Relaxed structures from a DFT study of the reaction O-H* + Si2Cl6 → O-Si(SiCl3)Cl2* + HCl (first ligand exchange; SiCl3 = trichlorosilyl) on amorphous SiO2 with 4.1 OH per nm²

They can include metastable forms and reference structures, such as a clean host or a free molecule. Learned potentials proposed many of the starting structures, and made any amorphous part.

A slab (Cl5H11O60Si31), relaxed in r2SCAN+rVV10 with the first 34 atoms held:
107
Lattice="12.0481 0 0 -0.1842 12.0409 0 0 0 30" pbc="T T F"
H 6.495 8.504 6
H 1.397 2.37 6.221
H 5.891 4.253 6.189
H 11.44 11.547 6.236
O 0.269 11.59 6.618
O 0.771 2.226 6.933
O 8.161 3.645 7.092
H 10.634 4.226 7.212
Si 6.606 3.958 7.436
Si 6.571 8.685 7.449
Si 0.771 0.764 7.654
O 7.192 10.182 7.744
H 2.94 4.14 7.884
Si 9.444 3.98 8.027
O 5.941 2.668 8.148
O 7.549 7.546 8.092
O 5.076 8.57 8.086
O 2.237 0.405 8.21
O 6.488 5.182 8.481
O 9.145 0.083 8.704
O 11.695 0.874 8.784
O 9.067 5.368 8.81
O 3.884 10.753 8.875
O 9.703 2.679 8.951
Si 7.654 6.183 8.968
Si 7.948 10.878 9
Si 3.326 0.06 9.346
Si 10.2 1.178 9.301
Si 4.285 9.267 9.312
O 8.806 9.659 9.647
O 2.968 8.441 9.835
O 6.863 11.426 10.101
O 5.329 9.28 10.562
O 2.308 11.819 10.685
Si 3.014 4.296 9.332
O 3.003 5.891 9.465
O 4.47 1.165 9.66
Si 5.366 2.515 9.671
O 4.386 3.749 9.987
O 1.808 3.593 10.162
O 7.321 6.42 10.535
Si 2.85 7.022 10.577
O 6.528 2.617 10.814
O 10.357 1.099 10.902
Si 9.203 9.466 11.21
O 1.41 6.793 11.294
O 10.695 9.984 11.478
O 11.731 3.283 11.561
O 4.137 7.027 11.576
Si 1.301 3.315 11.678
O 9.003 7.956 11.713
Si 7.116 11.489 11.703
O 9.041 3.182 11.778
Si 10.452 2.368 11.911
Si 4.961 8.401 11.91
O 7.978 0.859 12.035
Si 7.61 2.43 12.014
Si 7.655 7.081 11.966
Si 2.018 0.284 12.144
O 8.191 10.361 12.1
O 1.949 1.917 12.222
O 0.341 11.783 12.379
O 6.409 8.001 12.489
O 1.694 4.577 12.653
O 5.877 11.32 12.726
Si 1.18 6.127 12.761
O 3.959 9.259 12.838
Si 11.437 10.56 12.79
O 7.936 6.046 13.167
O 0.244 9.309 13.345
O 2.776 11.632 13.272
O 10.721 1.819 13.401
O 11.717 6.147 13.367
O 7.135 2.744 13.528
O 1.968 7.173 13.736
O 10.353 11.2 13.843
Si 3.379 10.278 13.954
Si 10.291 0.663 14.436
Si 1.177 8.462 14.374
Si 5.973 11.263 14.377
H 8.029 10.368 14.461
Si 8.236 6.456 14.728
O 9.691 7.208 14.741
O 8.764 0.945 14.835
Si 11.185 6.633 14.848
O 7.155 10.247 14.85
Si 7.388 1.848 14.888
O 2.285 9.513 14.882
O 4.595 10.654 14.928
O 6.245 0.71 14.963
H 7.022 8.323 15.15
O 7.097 7.381 15.368
O 0.14 7.789 15.426
O 8.369 5.101 15.618
O 11.251 0.769 15.737
Cl 1.231 2.974 15.769
H 9.274 4.952 15.943
O 11.088 5.373 15.872
H 11.822 4.754 15.969
H 7.556 3.699 16.074
O 7.306 2.76 16.189
Si 0.035 1.637 16.799
Cl 3.273 0.241 17.264
Cl 0.439 10.368 17.892
Si 1.401 0.202 18.042
Cl 10.809 2.707 17.97
Cl 1.448 0.779 19.988

A slab (Cl5H11O60Si31), relaxed in r2SCAN+rVV10 with the first 34 atoms held:
107
Lattice="12.0481 0 0 -0.1842 12.0409 0 0 0 30" pbc="T T F"
H 6.495 8.504 6
H 1.397 2.37 6.221
H 5.891 4.253 6.189
H 11.44 11.547 6.236
O 0.269 11.59 6.618
O 0.771 2.226 6.933
O 8.161 3.645 7.092
H 10.634 4.226 7.212
Si 6.606 3.958 7.436
Si 6.571 8.685 7.449
Si 0.771 0.764 7.654
O 7.192 10.182 7.744
H 2.94 4.14 7.884
Si 9.444 3.98 8.027
O 5.941 2.668 8.148
O 7.549 7.546 8.092
O 5.076 8.57 8.086
O 2.237 0.405 8.21
O 6.488 5.182 8.481
O 9.145 0.083 8.704
O 11.695 0.874 8.784
O 9.067 5.368 8.81
O 3.884 10.753 8.875
O 9.703 2.679 8.951
Si 7.654 6.183 8.968
Si 7.948 10.878 9
Si 3.326 0.06 9.346
Si 10.2 1.178 9.301
Si 4.285 9.267 9.312
O 8.806 9.659 9.647
O 2.968 8.441 9.835
O 6.863 11.426 10.101
O 5.329 9.28 10.562
O 2.308 11.819 10.685
Si 3.019 4.285 9.325
O 3.016 5.881 9.46
O 4.471 1.163 9.66
Si 5.363 2.514 9.662
O 4.389 3.747 9.991
O 1.814 3.547 10.12
O 7.331 6.409 10.542
Si 2.852 7.017 10.563
O 6.539 2.626 10.782
O 10.361 1.099 10.901
O 1.399 6.788 11.247
Si 9.175 9.49 11.224
O 11.754 3.274 11.542
O 10.649 10.029 11.522
Si 1.322 3.288 11.645
O 4.127 7.031 11.579
O 9.06 3.203 11.714
O 9.013 7.967 11.696
Si 7.09 11.509 11.712
Si 10.462 2.381 11.895
Si 4.97 8.393 11.916
O 7.978 0.876 12.022
Si 7.636 2.451 11.959
Si 7.684 7.08 11.964
Si 1.988 0.264 12.137
O 8.126 10.348 12.106
O 1.958 1.899 12.219
O 0.305 11.789 12.361
O 6.409 7.953 12.503
O 1.762 4.56 12.579
Si 1.182 6.084 12.694
O 5.837 11.415 12.739
Si 11.399 10.589 12.836
O 4.012 9.25 12.89
O 8.04 6.06 13.168
O 11.716 6.029 13.281
O 2.709 11.572 13.262
O 10.679 1.875 13.404
O 0.178 9.32 13.399
O 7.168 2.821 13.465
O 1.922 7.144 13.695
O 10.363 11.262 13.905
Si 3.331 10.249 13.971
Si 1.097 8.399 14.37
Si 5.875 11.416 14.395
Si 10.299 0.732 14.478
Si 8.397 6.527 14.69
O 8.724 0.955 14.808
Si 7.409 1.933 14.822
H 7.64 8.731 14.813
Cl 3.993 3.773 14.919
Si 11.448 6.185 14.903
O 8.384 8.112 14.898
O 2.251 9.426 14.876
O 7.073 10.456 14.934
O 4.504 10.777 14.94
H 7.96 10.833 14.908
O 6.185 0.883 14.953
O 9.865 6.038 15.125
O 0.056 7.63 15.369
O 0.069 4.964 15.724
O 7.335 5.73 15.671
O 11.227 0.856 15.791
H 7.614 3.878 15.872
Cl 5.158 7.772 15.945
O 7.472 2.942 16.073
H 0.936 5.091 16.125
H 11.285 1.707 16.232
Si 6.101 6.11 16.657
Si 4.445 4.46 16.778
Cl 2.796 5.46 17.515
Cl 4.827 2.932 18.048
Cl 6.802 6.466 18.531
